Relaxed surfaces of PdMn3F8 (P2)

Miller indices refer to the conventional cell with roughly a = 5.0 Å, b = 5.8 Å, c = 5.4 Å, beta = 90.0°. A slab's termination, or an adsorbate's site, needn't be the most stable one. Unless it was free, the lattice is the bulk crystal's, which may come from another functional.

A (001) slab (16 F, 6 Mn and 2 Pd atoms, net moment 8 μB), relaxed in r2SCAN+U with the first 8 atoms held:
24
Lattice="4.9003 0 0 0 5.9148 0 0 0 24.3187" pbc="T T F"
Pd 0 0.898 10.787
Mn 2.45 3.887 10.787
F 1.341 2.328 11.733
F 1.166 5.216 11.736
F 3.762 0.665 12.648
F 3.569 3.622 12.583
Mn 2.447 2.015 13.509
Mn 4.897 4.943 13.509
F 3.564 0.448 7.288
F 3.81 3.406 7.276
Mn 2.591 2.011 8.082
Mn 4.787 4.96 8.09
F 1.07 0.742 8.821
F 1.408 3.69 8.877
F 3.547 2.322 9.921
F 3.74 5.208 9.91
F 1.347 0.447 14.195
F 1.28 3.569 14.37
F 3.425 2.422 15.509
F 3.828 5.353 15.511
Mn 2.162 4.114 16.153
Pd 4.796 1.107 16.281
F 0.917 2.674 16.978
F 1.244 5.721 16.982

A (100) slab (48 F, 18 Mn and 6 Pd atoms, net moment 22 μB), relaxed in r2SCAN+U:
72
Lattice="5.443 0 0 0 11.8296 0 0 0 28.9809" pbc="T T F"
F 3.466 10.672 7.984
F 3.661 4.912 8.135
F 0.487 6.929 8.158
F 4.325 1.668 8.292
Pd 5.145 11.621 8.252
F 0.608 9.843 8.495
F 1.375 0.774 8.574
F 1.28 3.741 8.675
Mn 2.132 6.028 8.659
F 3.155 7.91 8.77
Mn 3.195 3.21 9.051
Mn 5.118 8.119 9.522
Mn 2.474 9.813 9.533
Mn 0.435 2.166 9.828
F 4.62 3.635 10.553
F 2.254 2.316 10.748
F 1.79 5.579 10.722
F 4.285 9.66 10.694
F 1.473 8.364 10.766
F 4.387 6.745 10.915
F 4.69 0.844 10.998
F 1.881 11.205 10.958
Pd 5.409 5.123 11.941
Mn 2.602 7.062 12.043
Mn 2.848 0.9 12.126
Pd 0.022 10.94 12.074
F 3.532 5.315 13.069
F 1.031 0.695 13.247
F 0.867 6.666 13.215
F 0.943 3.628 13.253
F 3.645 11.144 13.278
F 3.702 2.321 13.369
F 3.583 8.282 13.42
F 0.933 9.537 13.448
Mn 2.731 3.95 14.373
Mn 0.057 2.08 14.461
Mn 5.37 7.995 14.52
Mn 2.696 9.864 14.608
F 4.495 3.622 15.533
F 1.844 2.367 15.561
F 1.725 8.236 15.612
F 1.783 5.229 15.703
F 4.396 6.61 15.733
F 4.485 9.543 15.728
F 4.56 0.751 15.766
F 1.895 11.23 15.912
Mn 2.825 1.147 16.938
Pd 5.406 5.025 16.906
Mn 2.579 6.815 16.855
Pd 0.019 11.038 17.04
F 3.546 5.291 18.023
F 0.738 6.759 17.982
F 1.04 0.831 18.066
F 3.955 2.449 18.215
F 3.173 8.231 18.233
F 1.142 3.745 18.287
F 3.637 11.494 18.259
F 0.807 9.549 18.428
Mn 4.992 8.081 19.153
Mn 2.953 3.898 19.448
Mn 0.309 2.204 19.459
Mn 2.232 9.125 19.93
F 2.272 1.995 20.21
Mn 3.295 0.113 20.322
F 4.147 9.656 20.306
F 4.052 6.689 20.407
F 4.819 3.928 20.486
Pd 0.282 5.707 20.729
F 1.103 7.583 20.688
F 4.94 1.014 20.823
F 1.766 10.827 20.846
F 1.961 4.757 20.997

A (110) slab (24 F, 9 Mn and 3 Pd atoms, net moment 11 μB), relaxed in r2SCAN+U with the first 12 atoms held:
36
Lattice="5.443 0 0 0.0052 7.681 0 0 0 24.4708" pbc="T T F"
F 3.646 0.917 10.926
F 1.862 4.768 10.914
Pd 5.443 3.863 11.64
Mn 5.446 7.68 11.62
F 0.945 1.906 11.762
F 4.496 5.837 11.76
F 3.581 3.317 12.664
F 1.797 7.168 12.652
Mn 2.719 1.44 12.814
Mn 2.721 5.303 12.833
F 4.493 0.492 13.468
F 0.947 4.348 13.557
F 1.591 0.12 7.298
F 3.636 3.976 7.271
Pd 5.353 6.996 7.884
F 4.494 1.184 7.951
Mn 5.286 3.151 7.963
F 0.775 5.114 7.983
F 3.611 6.434 8.731
F 1.658 2.636 8.778
Mn 2.632 4.601 8.982
Mn 2.643 0.758 9.054
F 4.369 3.582 9.776
F 1.182 7.424 10.006
F 1.816 1.663 14.64
F 3.71 5.504 14.638
Mn 0.014 4.546 15.449
Pd 0.001 0.729 15.457
F 4.458 2.696 15.587
F 1.007 6.462 15.584
F 3.579 0.22 16.528
Mn 2.657 2.158 16.5
F 1.833 4.066 16.477
Mn 2.805 5.992 16.474
F 4.415 5.054 17.171
F 1.059 1.227 17.264

A (111) slab (32 F, 12 Mn and 4 Pd atoms, net moment 14 μB), relaxed in r2SCAN+U with the first 20 atoms held:
48
Lattice="7.3278 0 0 3.2809 6.945 0 0 0 26.1522" pbc="T T F"
F 3.205 1.716 10.865
Mn 5.304 1.782 11.28
Mn 6.945 5.229 11.264
F 7.404 1.382 11.408
F 8.464 6.588 11.631
Mn 1.64 2.681 11.833
Pd 3.281 6.18 11.85
F 5.425 6.169 12.312
F 3.086 4.108 12.488
F 7.523 3.909 12.812
F 5.103 2.064 13.34
F 2.225 1.84 13.704
F 3.205 6.753 13.965
Mn 3.664 3.321 14.364
Mn 5.304 6.819 14.38
F 7.404 6.419 14.508
F 5.183 4.68 14.731
Mn 5.687 0.773 14.933
Pd 7.328 4.272 14.95
F 2.144 4.261 15.412
F 4.486 6.07 7.328
F 8.959 5.673 7.613
F 6.601 3.633 7.777
F 3.342 3.237 8.22
Mn 8.554 3.804 8.226
Mn 7.02 0.102 8.255
F 1.141 1.62 8.45
Mn 4.999 4.557 8.6
Pd 3.259 1.137 8.775
F 5.426 1.09 9.166
F 6.417 6.049 9.419
F 3.552 5.724 9.779
F 8.425 3.989 10.291
F 5.545 3.725 10.565
F 7.149 2.223 15.684
F 4.244 1.982 15.794
F 1.753 0.204 16.405
F 9.559 6.801 16.814
F 7.296 4.888 17.206
Mn 9.417 4.873 17.389
Mn 7.61 1.433 17.578
F 4.141 4.45 17.895
F 1.967 2.833 18.04
Mn 5.723 6.019 17.991
Pd 4.006 2.431 18.292
F 5.981 2.278 18.489
F 3.792 0.477 18.647
F 0.938 0.05 18.913

A (11-1) slab (32 F, 12 Mn and 4 Pd atoms, net moment 14 μB), relaxed in r2SCAN+U with the first 20 atoms held:
48
Lattice="7.32 0 0 -3.2766 6.9471 0 0 0 26.2803" pbc="T T F"
F 1.676 1.334 10.84
Mn -0.383 1.409 11.314
Mn -2.022 4.908 11.33
F 4.877 0.952 11.461
F 3.722 6.226 11.709
Pd 3.277 2.36 11.9
Mn 1.638 5.807 11.884
F -0.445 5.839 12.336
F 1.792 3.841 12.54
F 4.761 3.598 12.936
F -0.145 1.744 13.345
F 2.654 1.462 13.803
F 1.676 6.37 13.942
Mn 1.255 2.997 14.432
Mn -0.383 6.445 14.417
F -2.443 5.987 14.563
F -0.321 4.314 14.811
Pd 6.553 0.449 15.003
Mn 4.915 3.896 14.986
F 2.831 3.928 15.439
F 0.47 5.756 7.297
F 3.319 5.319 7.662
F 5.632 3.246 7.779
F 1.607 2.805 8.239
Mn 3.695 3.435 8.231
Mn 1.984 6.729 8.27
F 3.715 1.261 8.497
Pd -0.059 4.257 8.718
Mn 1.684 0.793 8.821
F 6.905 0.787 9.172
F -1.504 5.79 9.445
F 1.423 5.468 9.876
F 3.857 3.683 10.276
F -0.663 3.346 10.685
F 5.162 1.993 15.702
F 0.727 1.7 16.004
F 3.172 0.187 16.296
F 2.659 6.4 16.889
F 4.897 4.375 17.23
Mn 2.75 4.476 17.454
Mn 4.499 1.063 17.578
F 0.664 3.972 17.769
Mn 0.779 1.779 18.038
F 2.818 2.482 18.102
Pd -0.833 5.354 18.111
F 6.157 1.812 18.495
F -2.129 6.791 18.543
F 0.631 6.429 18.863

A (021) slab (32 F, 12 Mn and 4 Pd atoms, net moment 16 μB), relaxed in r2SCAN+U with the first 17 atoms held:
48
Lattice="4.9003 0 0 -0.0116 12.389 0 0 0 23.9732" pbc="T T F"
Pd 0 0.429 10.543
Mn 2.444 6.638 10.516
Mn 2.447 3.353 10.861
Mn -0.009 9.534 10.887
F 3.553 5.062 11.434
F 3.723 11.222 11.493
F 3.762 1.952 11.636
F 3.564 8.09 11.605
F 1.335 6.725 12.337
F 1.166 0.5 12.399
F 1.133 3.465 12.458
F 1.319 9.717 12.489
Pd 4.894 5.211 13.142
Mn 2.439 11.421 13.114
Mn 4.897 1.927 13.486
Mn 2.441 8.136 13.459
F 3.547 9.845 14.032
F 1.675 0.038 7.136
F 0.776 6.356 7.224
F 1.137 3.24 7.303
F 1.157 9.33 7.294
Pd 4.76 7.952 7.942
Mn 2.339 1.753 7.969
Mn 0.092 4.689 8.243
Mn 2.28 10.816 8.187
F 3.555 0.237 8.846
F 3.645 6.444 8.772
F 3.786 9.511 8.848
F 3.535 3.323 8.897
F 1.332 1.949 9.797
F 1.106 11.091 9.843
F 1.313 4.928 9.906
F 1.309 8.228 10.033
F 3.729 3.601 14.107
F 3.572 0.502 14.167
F 3.753 6.742 14.184
F 1.318 2.073 15.108
F 1.1 5.259 15.132
F 1.406 11.47 15.133
F 1.229 8.296 15.23
Mn 2.489 3.789 15.758
Mn 2.671 0.489 16.043
Mn 4.749 6.745 16.012
Pd 0.241 9.984 15.975
F 3.535 5.288 16.663
F 3.999 11.484 16.707
F 4.116 8.494 16.826
F 3.216 2.215 16.853

A (120) slab (40 F, 15 Mn and 5 Pd atoms, net moment 19 μB), relaxed in r2SCAN+U with the first 20 atoms held:
60
Lattice="5.443 0 0 0.0105 11.4471 0 0 0 26.9626" pbc="T T F"
Pd 0.01 10.983 11.44
Mn 2.729 8.308 11.749
F 4.503 7.198 12.054
F 4.496 1.36 12.204
F 3.592 10.13 12.227
F 3.651 4.242 12.326
Mn 0.003 3.146 12.679
Mn 2.721 0.502 13.041
F 0.95 4.9 13.441
F 0.958 10.809 13.41
F 1.797 2.322 13.485
F 1.867 7.881 13.584
Pd 5.448 6.788 13.972
Mn 2.724 4.113 14.281
F 4.498 3.003 14.586
F 4.501 8.612 14.736
F 3.586 5.935 14.759
F 3.646 0.047 14.858
Mn 5.451 10.397 15.211
Mn 2.727 7.754 15.573
F 4.115 9.844 7.206
F 3.482 1.255 7.371
Mn 5.063 0.121 7.737
Mn 2.579 9.134 8.234
F 1.495 10.898 8.306
F 0.646 1.995 8.389
F 1.067 7.884 8.37
F 1.556 4.723 8.66
Pd 5.3 3.796 8.93
Mn 2.499 1.236 9.169
F 3.575 2.976 9.553
F 4.469 5.524 9.599
F 4.253 11.393 9.638
F 3.678 8.401 9.805
Mn 0.05 7.34 10.063
Mn 2.633 4.7 10.522
F 0.997 9.127 10.851
F 1.845 0.594 11.015
F 1.782 6.538 10.977
F 1.201 3.364 11.07
F 1.837 9.585 15.864
F 0.962 0.712 15.963
F 1.752 3.775 16.066
F 0.883 6.719 16.057
Pd 5.403 2.555 16.53
Mn 2.729 11.361 16.819
F 4.36 4.365 17.219
F 4.634 10.438 17.274
F 3.509 1.759 17.351
F 3.626 7.271 17.35
Mn 5.342 6.091 17.773
Mn 2.588 3.608 17.989
F 0.976 2.536 18.429
F 1.884 10.378 18.357
F 1.743 5.493 18.555
Pd 0.196 9.471 18.785
Mn 2.823 7.184 19.358
F 4.344 5.889 19.535
F 3.979 8.798 19.557
F 1.183 8.185 19.949
